Relaxed structures: I4/mcm CuAl2(110) on P63/mmc BaAgSb(0001)

2 cells of CuAl2(110) on 2 of BaAgSb(0001), with [001] along [2-1-10]; the film is strained by +1.1% and −0.9% in the plane and +0.1% along its normal. The learned potential PET-MAD placed the film on the substrate, for up to three pairs of terminations. DFT then relaxed up to 6 Å on each side of the interface, with the rest of the substrate held and the rest of the film rigid, and the same atoms of each slab alone.

The interface (10 Ag, 24 Al, 10 Ba, 12 Cu and 10 Sb atoms), relaxed in r2SCAN+rVV10:
66
Lattice="-2.422 4.1951 0 -7.2661 -4.1951 0 0 0 50.4" pbc="T T F"
Ba -0.118 -0.065 7.565
Ag -4.78 -2.76 9.392
Sb -7.265 -1.396 9.351
Sb -2.412 -1.391 9.591
Ag -2.467 1.372 9.632
Ba -7.244 -4.181 11.812
Ba -4.873 -0.014 11.758
Sb -4.844 -2.797 14.098
Ag -7.266 -1.398 14.098
Ag -2.422 -1.398 14.098
Sb -2.422 1.398 14.098
Ba -4.844 0 16.4
Ba 0 0 16.4
Ag -4.844 -2.797 18.703
Sb -7.266 -1.398 18.703
Sb -2.422 -1.398 18.703
Ag -2.422 1.398 18.703
Ba -4.844 0 21.005
Ba 0 0 21.005
Sb -4.844 -2.797 23.307
Ag -7.266 -1.398 23.307
Ag -2.422 -1.398 23.307
Sb -2.422 1.398 23.307
Ba -4.885 -0.03 25.553
Ba -9.639 0.023 25.671
Sb -4.849 2.783 27.57
Ag -2.356 1.427 27.72
Ag -7.329 1.348 27.978
Sb -7.32 -1.443 28.348
Ba -4.556 0.151 29.717
Al -7.676 -1.658 31.22
Al -5.277 2.524 32.041
Cu -1.634 0.459 32.21
Cu -2.821 2.514 32.211
Cu -5.319 -1.685 32.332
Cu -6.52 0.395 32.334
Al -8.935 0.411 32.801
Al -4.049 0.435 33.155
Al -6.558 -1.016 34.414
Al -6.467 1.834 34.439
Al -1.604 1.845 34.358
Al -4.031 3.241 34.38
Al -8.914 0.42 35.648
Al -4.065 0.422 35.811
Cu -5.288 -1.687 36.523
Cu -6.505 0.419 36.522
Cu -1.633 0.424 36.51
Cu -2.847 2.529 36.51
Al -7.701 -1.677 37.294
Al -5.279 2.518 37.294
Al -5.234 -0.248 38.62
Al -7.745 1.097 38.618
Al -2.901 1.097 38.618
Al -2.812 3.947 38.62
Al -7.707 -1.674 40.011
Al -5.285 2.521 40.011
Cu -5.285 -1.675 40.719
Cu -6.495 0.423 40.717
Cu -1.651 0.423 40.717
Cu -2.863 2.52 40.719
Al -8.918 0.421 41.579
Al -4.074 0.422 41.579
Al -6.527 -0.99 42.85
Al -6.479 1.835 42.853
Al -1.635 1.835 42.853
Al -4.105 3.205 42.85

The strained slab of I4/mcm CuAl2(110) alone (24 Al and 12 Cu atoms), relaxed in r2SCAN+rVV10:
36
Lattice="-2.422 4.1951 0 -7.2661 -4.1951 0 0 0 24" pbc="T T F"
Al -7.707 -1.684 6.465
Al -5.285 2.511 6.464
Cu -5.285 -1.684 6.924
Cu -6.496 0.413 6.924
Cu -1.652 0.413 6.923
Cu -2.863 2.511 6.924
Al -8.918 0.413 7.627
Al -4.074 0.413 7.627
Al -6.536 -1.009 9.027
Al -6.454 1.835 9.027
Al -1.61 1.834 9.027
Al -4.113 3.187 9.027
Al -8.917 0.412 10.353
Al -4.073 0.412 10.353
Cu -5.284 -1.685 11.131
Cu -6.495 0.412 11.132
Cu -1.652 0.412 11.131
Cu -2.862 2.51 11.132
Al -7.705 -1.686 11.907
Al -5.283 2.509 11.907
Al -5.239 -0.258 13.233
Al -7.75 1.088 13.232
Al -2.906 1.088 13.232
Al -2.817 3.938 13.233
Al -7.711 -1.683 14.624
Al -5.289 2.512 14.624
Cu -5.29 -1.684 15.333
Cu -6.5 0.414 15.331
Cu -1.656 0.414 15.331
Cu -2.868 2.511 15.333
Al -8.923 0.412 16.192
Al -4.079 0.413 16.192
Al -6.532 -0.999 17.464
Al -6.484 1.826 17.466
Al -1.64 1.826 17.466
Al -4.109 3.196 17.464

The interface (10 Ag, 24 Al, 10 Ba, 12 Cu and 10 Sb atoms), relaxed in r2SCAN+rVV10:
66
Lattice="-2.422 4.1951 0 -7.2661 -4.1951 0 0 0 50.4" pbc="T T F"
Ba -0.118 -0.065 7.38
Ag -4.78 -2.76 9.207
Sb -7.265 -1.396 9.167
Sb -2.412 -1.391 9.406
Ag -2.467 1.372 9.447
Ba -7.244 -4.181 11.627
Ba -4.873 -0.014 11.573
Sb -4.844 -2.797 13.914
Ag -7.266 -1.398 13.914
Ag -2.422 -1.398 13.914
Sb -2.422 1.398 13.914
Ba -4.844 0 16.216
Ba 0 0 16.216
Ag -4.844 -2.797 18.518
Sb -7.266 -1.398 18.518
Sb -2.422 -1.398 18.518
Ag -2.422 1.398 18.518
Ba -4.844 0 20.82
Ba 0 0 20.82
Sb -4.844 -2.797 23.122
Ag -7.266 -1.398 23.122
Ag -2.422 -1.398 23.122
Sb -2.422 1.398 23.122
Ba -4.83 0.009 25.402
Ba -0.013 -0.007 25.458
Ag -4.862 -2.805 27.672
Sb -7.269 -1.398 27.689
Sb -2.397 -1.382 27.721
Ag -2.371 1.43 27.857
Ba -4.876 -0.015 29.802
Al -4.873 -2.808 32.127
Al -7.324 -1.426 32.075
Al -2.432 -1.399 32.116
Al -2.419 1.405 32.105
Al -0.029 -0.012 33.363
Al -4.87 -0.01 33.492
Cu -6.092 -2.117 34.255
Cu -7.306 -0.014 34.256
Cu -2.437 -0.007 34.263
Cu -3.652 2.096 34.263
Al -3.662 -2.109 34.941
Al -1.237 2.088 34.944
Al -6.129 -3.533 36.369
Al -6.035 -0.682 36.363
Al -1.182 -0.676 36.371
Al -3.703 0.665 36.366
Al -3.658 -2.107 37.71
Al -1.236 2.088 37.71
Cu -6.082 -2.107 38.479
Cu -7.293 -0.009 38.478
Cu -2.449 -0.009 38.478
Cu -3.66 2.088 38.479
Al -4.87 -0.01 39.23
Al -0.025 -0.01 39.23
Al -4.85 -2.794 40.564
Al -7.315 -1.423 40.564
Al -2.471 -1.423 40.564
Al -2.428 1.401 40.564
Al -4.871 -0.009 41.962
Al -0.027 -0.009 41.962
Cu -6.082 -2.108 42.67
Cu -7.293 -0.01 42.67
Cu -2.449 -0.01 42.67
Cu -3.66 2.087 42.67
Al -3.66 -2.105 43.088
Al -1.238 2.09 43.088

The strained slab of I4/mcm CuAl2(110) alone (24 Al and 12 Cu atoms), relaxed in r2SCAN+rVV10:
36
Lattice="-2.422 4.1951 0 -7.2661 -4.1951 0 0 0 24" pbc="T T F"
Al -4.832 -2.779 6.527
Al -7.301 -1.409 6.527
Al -2.457 -1.409 6.527
Al -2.409 1.416 6.527
Al -4.855 0.004 7.779
Al -0.01 0.004 7.776
Cu -6.066 -2.094 8.655
Cu -7.276 0.004 8.655
Cu -2.432 0.004 8.655
Cu -3.644 2.101 8.655
Al -3.644 -2.094 9.328
Al -1.222 2.101 9.327
Al -6.116 -3.523 10.755
Al -6.011 -0.666 10.755
Al -1.167 -0.666 10.755
Al -3.694 0.672 10.755
Al -3.639 -2.095 12.091
Al -1.216 2.1 12.091
Cu -6.062 -2.095 12.86
Cu -7.273 0.002 12.859
Cu -2.429 0.002 12.859
Cu -3.64 2.1 12.86
Al -4.85 0.002 13.61
Al -0.006 0.002 13.61
Al -4.83 -2.782 14.945
Al -7.295 -1.411 14.944
Al -2.451 -1.411 14.944
Al -2.408 1.413 14.945
Al -4.851 0.003 16.343
Al -0.007 0.003 16.343
Cu -6.062 -2.097 17.05
Cu -7.273 0.002 17.051
Cu -2.429 0.002 17.051
Cu -3.64 2.099 17.05
Al -3.64 -2.093 17.468
Al -1.218 2.102 17.468
